Relaxed structures: Fm-3m PbTe(100) on F-43m CdTe(100)

2 cells of PbTe(100) on 2 of CdTe(100), with [010] along [001]; the film is strained by +0.3% and +0.3% in the plane and +0.2% along its normal. The learned potential PET-MAD placed the film on the substrate, for up to three pairs of terminations. DFT then relaxed up to 6 Å on each side of the interface, with the rest of the substrate held and the rest of the film rigid, and the same atoms of each slab alone.

The interface (14 Cd, 14 Pb and 28 Te atoms), relaxed in r2SCAN+rVV10:
56
Lattice="4.6152 4.6152 0 -4.6152 4.6152 0 0 0 56" pbc="T T F"
Te -0.323 2.311 6.844
Cd 2.305 2.304 6.808
Te 0.319 6.923 6.84
Cd 0 0.001 8.52
Cd 0 4.618 8.524
Te -2.309 4.63 10.171
Te 2.308 4.602 10.17
Cd -2.308 2.308 11.796
Cd 2.308 2.308 11.796
Te 0 2.308 13.427
Te 0 6.923 13.427
Cd 0 0 15.059
Cd 0 4.615 15.059
Te -2.308 4.615 16.691
Te 2.308 4.615 16.691
Cd -2.308 2.308 18.323
Cd 2.308 2.308 18.323
Te 0 2.308 19.954
Te 0 6.923 19.954
Cd 0 0 21.586
Cd 0 4.615 21.586
Te -2.296 4.607 23.203
Te 2.297 4.607 23.201
Cd -2.303 6.915 24.843
Cd 2.311 6.912 24.844
Te 0.005 2.003 26.456
Te 0.004 7.201 26.458
Cd -0.016 4.601 27.314
Te -2.133 4.593 29.609
Te 2.157 4.594 29.607
Pb 0.011 2.067 29.751
Pb 0.011 7.123 29.754
Te 0.015 2.231 32.929
Pb -2.189 4.591 32.903
Pb 2.217 4.591 32.892
Te 0.014 6.947 32.931
Pb 0.014 2.28 36.171
Te -2.294 4.587 36.171
Te 2.321 4.587 36.171
Pb 0.014 6.895 36.171
Te 0.014 2.28 39.432
Pb -2.294 4.587 39.432
Pb 2.321 4.587 39.432
Te 0.014 6.895 39.432
Pb 0.014 2.28 42.692
Te -2.294 4.587 42.692
Te 2.321 4.587 42.692
Pb 0.014 6.895 42.692
Te 0.013 2.276 45.985
Te 0.013 6.891 45.985
Pb -2.291 4.589 46.083
Pb 2.325 4.589 46.083
Pb 0.008 2.291 49.056
Pb 0.008 6.906 49.056
Te -2.298 4.589 49.203
Te 2.317 4.589 49.203

The strained slab of Fm-3m PbTe(100) alone (14 Pb and 14 Te atoms), relaxed in r2SCAN+rVV10:
28
Lattice="4.6152 4.6152 0 -4.6152 4.6152 0 0 0 33.6" pbc="T T F"
Te -2.296 4.583 7.03
Te 2.319 4.583 7.03
Pb 0.008 2.28 7.178
Pb 0.008 6.895 7.178
Te 0.014 2.271 10.249
Pb -2.291 4.583 10.154
Pb 2.325 4.583 10.154
Te 0.014 6.886 10.249
Pb 0.014 2.273 13.538
Te -2.293 4.581 13.538
Te 2.322 4.581 13.538
Pb 0.014 6.888 13.538
Te 0.014 2.273 16.799
Pb -2.293 4.581 16.799
Pb 2.322 4.581 16.799
Te 0.014 6.888 16.799
Pb 0.014 2.273 20.059
Te -2.293 4.581 20.059
Te 2.322 4.581 20.059
Pb 0.014 6.888 20.059
Te 0.014 2.269 23.352
Pb -2.29 4.582 23.45
Pb 2.325 4.582 23.45
Te 0.013 6.884 23.352
Pb 0.009 2.284 26.422
Pb 0.009 6.899 26.422
Te -2.298 4.582 26.57
Te 2.317 4.582 26.57

The interface (14 Cd, 14 Pb and 28 Te atoms), relaxed in r2SCAN+rVV10:
56
Lattice="4.6152 4.6152 0 -4.6152 4.6152 0 0 0 60.48" pbc="T T F"
Te -0.024 2.299 7.29
Cd 0.002 0.595 9.36
Cd 0.013 4.02 9.351
Te -2.304 4.622 10.874
Te 2.309 4.622 10.886
Cd -2.283 6.926 12.53
Cd 2.286 6.935 12.531
Te 0 2.308 14.152
Te 0 6.923 14.152
Cd 0 0 15.784
Cd 0 4.615 15.784
Te -2.308 4.615 17.415
Te 2.308 4.615 17.415
Cd -2.308 2.308 19.047
Cd 2.308 2.308 19.047
Te 0 2.308 20.679
Te 0 6.923 20.679
Cd 0 0 22.31
Cd 0 4.615 22.31
Te -2.308 4.615 23.942
Te 2.308 4.615 23.942
Cd 2.305 6.916 25.547
Cd 2.307 2.335 25.59
Te -0.028 2.201 27.21
Te 0.025 6.817 27.212
Cd -4.04 4.441 28.763
Cd -0.577 4.439 28.763
Te -2.308 5.247 30.665
Te -0.017 1.694 33.614
Te 0.016 6.31 33.614
Pb -2.306 3.896 33.748
Pb 2.312 3.918 33.764
Pb -0.005 1.685 36.775
Te 2.309 4 36.822
Pb 0.01 6.3 36.775
Te -2.307 4.015 36.892
Te 0.001 1.691 40.124
Pb -2.307 3.999 40.124
Pb 2.308 3.999 40.124
Te 0.001 6.306 40.124
Pb 0.001 1.691 43.384
Te -2.307 3.999 43.384
Te 2.308 3.999 43.384
Pb 0.001 6.306 43.384
Te 0.001 1.691 46.645
Pb -2.307 3.999 46.645
Pb 2.308 3.999 46.645
Te 0.001 6.306 46.645
Te -2.307 3.995 49.937
Te 2.308 3.995 49.937
Pb 0.004 1.693 50.035
Pb 0.004 6.308 50.035
Pb -2.312 4.01 53.008
Pb 2.303 4.01 53.008
Te -0.004 1.693 53.156
Te -0.004 6.308 53.156
